Relaxed surfaces of Ti7N8 (Fm-3m)

Miller indices refer to the conventional cell with roughly a = 8.4 Å. A slab's termination, or an adsorbate's site, needn't be the most stable one. Unless it was free, the lattice is the bulk crystal's, which may come from another functional.

A (100) slab (24 N and 21 Ti atoms), relaxed in r2SCAN with the first 23 atoms held:
45
Lattice="5.941 0 0 0 5.941 0 0 0 25.263" pbc="T T F"
N 0 0 5.978
N 2.97 0 6.132
N 0 2.97 6.132
N 2.97 2.97 6.135
Ti 1.454 1.454 6.292
Ti 4.487 1.454 6.292
Ti 1.454 4.487 6.292
Ti 4.487 4.487 6.292
N 1.515 1.515 8.239
N 4.426 1.515 8.239
N 1.515 4.426 8.239
N 4.426 4.426 8.239
Ti 2.97 0 8.266
Ti 0 2.97 8.266
Ti 2.97 2.97 8.27
N 2.97 2.97 10.301
N 0 0 10.422
N 2.97 0 10.362
Ti 1.485 1.485 10.362
Ti 4.456 1.485 10.362
N 0 2.97 10.362
Ti 1.485 4.456 10.362
Ti 4.456 4.456 10.362
N 1.442 1.442 12.443
N 4.499 1.442 12.443
N 1.442 4.499 12.443
N 4.499 4.499 12.443
Ti 0 0 12.455
Ti 2.97 0 12.488
Ti 0 2.97 12.488
N 0 0 14.485
N 2.97 0 14.585
Ti 1.476 1.476 14.584
Ti 4.465 1.476 14.584
N 0 2.97 14.585
Ti 1.476 4.465 14.584
Ti 4.465 4.465 14.584
N 2.97 2.97 14.652
Ti 2.97 0 16.562
N 1.554 1.554 16.629
N 4.387 1.554 16.629
Ti 0 2.97 16.562
Ti 2.97 2.97 16.62
N 1.554 4.387 16.629
N 4.387 4.387 16.629

A (100) slab (24 N and 21 Ti atoms), relaxed in r2SCAN with the first 22 atoms held:
45
Lattice="5.941 0 0 0 5.941 0 0 0 25.263" pbc="T T F"
N 1.554 1.554 6.129
N 4.387 1.554 6.129
Ti 2.97 2.97 6.138
N 1.554 4.387 6.129
N 4.387 4.387 6.129
Ti 2.97 0 6.195
Ti 0 2.97 6.195
N 2.97 2.97 8.106
N 2.97 0 8.177
Ti 1.476 1.476 8.175
Ti 4.465 1.476 8.175
N 0 2.97 8.177
Ti 1.476 4.465 8.175
Ti 4.465 4.465 8.175
N 0 0 8.272
Ti 0 0 10.301
Ti 2.97 0 10.301
N 1.442 1.442 10.301
N 4.499 1.442 10.301
Ti 0 2.97 10.301
N 1.442 4.499 10.301
N 4.499 4.499 10.301
N 0 0 12.342
N 2.97 0 12.382
Ti 1.485 1.485 12.399
Ti 4.456 1.485 12.399
N 0 2.97 12.382
Ti 1.485 4.456 12.399
Ti 4.456 4.456 12.399
N 2.97 2.97 12.475
Ti 2.97 0 14.489
N 1.514 1.514 14.519
N 4.427 1.514 14.519
Ti 0 2.97 14.489
Ti 2.97 2.97 14.491
N 1.514 4.427 14.519
N 4.427 4.427 14.519
Ti 1.454 1.454 16.464
Ti 4.487 1.454 16.464
Ti 1.454 4.487 16.464
Ti 4.487 4.487 16.464
N 2.97 0 16.623
N 0 2.97 16.623
N 2.97 2.97 16.624
N 0 0 16.779

A (100) slab with H added as an adsorbate (1 H, 48 N and 42 Ti atoms), relaxed in r2SCAN with the first 46 atoms held:
91
Lattice="5.941 5.941 0 -5.941 5.941 0 0 0 25.263" pbc="T T F"
N 0 0 5.978
N 0 5.941 5.978
N -2.97 2.97 6.135
N 0 2.97 6.132
N 2.97 2.97 6.135
N -2.97 5.941 6.132
N 2.97 5.941 6.132
N 0 8.911 6.132
Ti -1.454 1.454 6.292
Ti 1.454 1.454 6.292
Ti -4.487 4.487 6.292
Ti -1.454 4.487 6.292
Ti 1.454 4.487 6.292
Ti 4.487 4.487 6.292
Ti -1.454 7.395 6.292
Ti 1.454 7.395 6.292
N -1.515 1.515 8.239
N 1.515 1.515 8.239
N -4.426 4.426 8.239
N -1.515 4.426 8.239
N 1.515 4.426 8.239
N 4.426 4.426 8.239
N -1.515 7.456 8.239
N 1.515 7.456 8.239
Ti -2.97 2.97 8.27
Ti 0 2.97 8.266
Ti 2.97 2.97 8.27
Ti -2.97 5.941 8.266
Ti 2.97 5.941 8.266
Ti 0 8.911 8.266
N -2.97 2.97 10.301
N 2.97 2.97 10.301
N 0 0 10.422
Ti -1.485 1.485 10.362
Ti 1.485 1.485 10.362
N 0 2.97 10.362
Ti -4.456 4.456 10.362
Ti -1.485 4.456 10.362
Ti 1.485 4.456 10.362
Ti 4.456 4.456 10.362
N -2.97 5.941 10.362
N 0 5.941 10.422
N 2.97 5.941 10.362
Ti -1.485 7.426 10.362
Ti 1.485 7.426 10.362
N 0 8.911 10.362
N 1.445 4.496 12.444
N -1.443 1.443 12.468
Ti 0.011 2.979 12.516
N -4.497 4.497 12.465
N -1.442 4.499 12.454
Ti -5.938 5.938 12.454
Ti -2.974 5.941 12.525
Ti -0.008 5.949 12.452
Ti 2.961 5.93 12.516
N -4.499 7.381 12.457
N -1.444 7.385 12.454
N 1.442 7.383 12.454
Ti 0 8.915 12.525
N -1.44 10.44 12.457
N -0.007 0.007 14.527
Ti -1.465 1.465 14.534
Ti 1.478 4.463 14.545
N 0 5.941 14.499
Ti 1.475 1.483 14.614
N 0 2.975 14.591
Ti -4.472 4.472 14.597
Ti -1.474 4.466 14.594
Ti 4.458 4.466 14.614
N -2.973 5.94 14.601
N 2.966 5.941 14.591
Ti -1.475 7.416 14.593
Ti 1.475 7.415 14.594
N 0.001 8.914 14.601
N -2.958 2.958 14.698
N -2.965 8.906 14.672
Ti -2.975 2.975 16.649
Ti 0.061 3.092 16.575
Ti -2.959 5.933 16.58
Ti 2.849 5.88 16.575
Ti -2.945 8.886 16.64
Ti 0.008 8.9 16.58
N 1.542 1.579 16.669
N -4.36 4.36 16.687
N -1.552 4.389 16.659
N 1.536 4.405 16.668
N 4.362 4.399 16.669
N -1.555 7.496 16.665
N 1.552 7.493 16.659
N -1.513 1.513 16.763
H -0.83 0.83 17.101

A (100) slab with H added as an adsorbate (1 H, 48 N and 42 Ti atoms), relaxed in r2SCAN with the first 44 atoms held:
91
Lattice="5.941 5.941 0 -5.941 5.941 0 0 0 25.263" pbc="T T F"
N -1.554 1.554 6.129
N 1.554 1.554 6.129
Ti -2.97 2.97 6.138
Ti 2.97 2.97 6.138
N -4.387 4.387 6.129
N -1.554 4.387 6.129
N 1.554 4.387 6.129
N 4.387 4.387 6.129
N -1.554 7.495 6.129
N 1.554 7.495 6.129
Ti 0 2.97 6.195
Ti -2.97 5.941 6.195
Ti 2.97 5.941 6.195
Ti 0 8.911 6.195
N -2.97 2.97 8.106
N 2.97 2.97 8.106
Ti -1.476 1.476 8.175
Ti 1.476 1.476 8.175
N 0 2.97 8.177
Ti -4.465 4.465 8.175
Ti -1.476 4.465 8.175
Ti 1.476 4.465 8.175
Ti 4.465 4.465 8.175
N -2.97 5.941 8.177
N 2.97 5.941 8.177
Ti -1.476 7.417 8.175
Ti 1.476 7.417 8.175
N 0 8.911 8.177
N 0 0 8.272
N 0 5.941 8.272
Ti 0 0 10.301
N -1.442 1.442 10.301
N 1.442 1.442 10.301
Ti 0 2.97 10.301
N -4.499 4.499 10.301
N -1.442 4.499 10.301
N 1.442 4.499 10.301
N 4.499 4.499 10.301
Ti -2.97 5.941 10.301
Ti 0 5.941 10.301
Ti 2.97 5.941 10.301
N -1.442 7.383 10.301
N 1.442 7.383 10.301
Ti 0 8.911 10.301
N 0 0.001 12.346
N 0 5.941 12.349
Ti -1.495 1.495 12.421
Ti 1.495 1.495 12.421
N 0 2.969 12.399
Ti -4.446 4.446 12.421
Ti 4.446 4.446 12.421
Ti -1.489 4.452 12.404
Ti 1.489 4.452 12.404
N -2.972 5.941 12.399
N 2.972 5.941 12.399
Ti -1.489 7.429 12.404
Ti 1.489 7.429 12.404
N 0 8.913 12.399
N -2.97 2.97 12.456
N 2.97 2.97 12.456
N -1.507 1.507 14.529
N 1.507 1.507 14.529
Ti -2.971 2.97 14.515
Ti 0 2.973 14.517
Ti 2.971 2.97 14.515
N -4.434 4.434 14.528
N -1.51 4.431 14.512
N 1.51 4.431 14.512
N 4.434 4.434 14.528
Ti -2.968 5.941 14.517
Ti 2.968 5.941 14.517
N -1.51 7.451 14.512
N 1.51 7.451 14.512
Ti 0 8.908 14.517
Ti -1.53 1.53 16.483
Ti 1.53 1.53 16.483
Ti -4.411 4.41 16.483
Ti 4.411 4.41 16.483
Ti -1.439 4.501 16.471
Ti 1.439 4.501 16.471
Ti -1.439 7.38 16.471
Ti 1.439 7.38 16.471
N -2.97 2.97 16.675
N 0 2.966 16.65
N 2.97 2.97 16.675
N -2.975 5.94 16.65
N 2.975 5.94 16.65
N 0 8.916 16.651
N 0 5.94 16.794
N 0 11.88 17.048
H 0 11.877 18.077
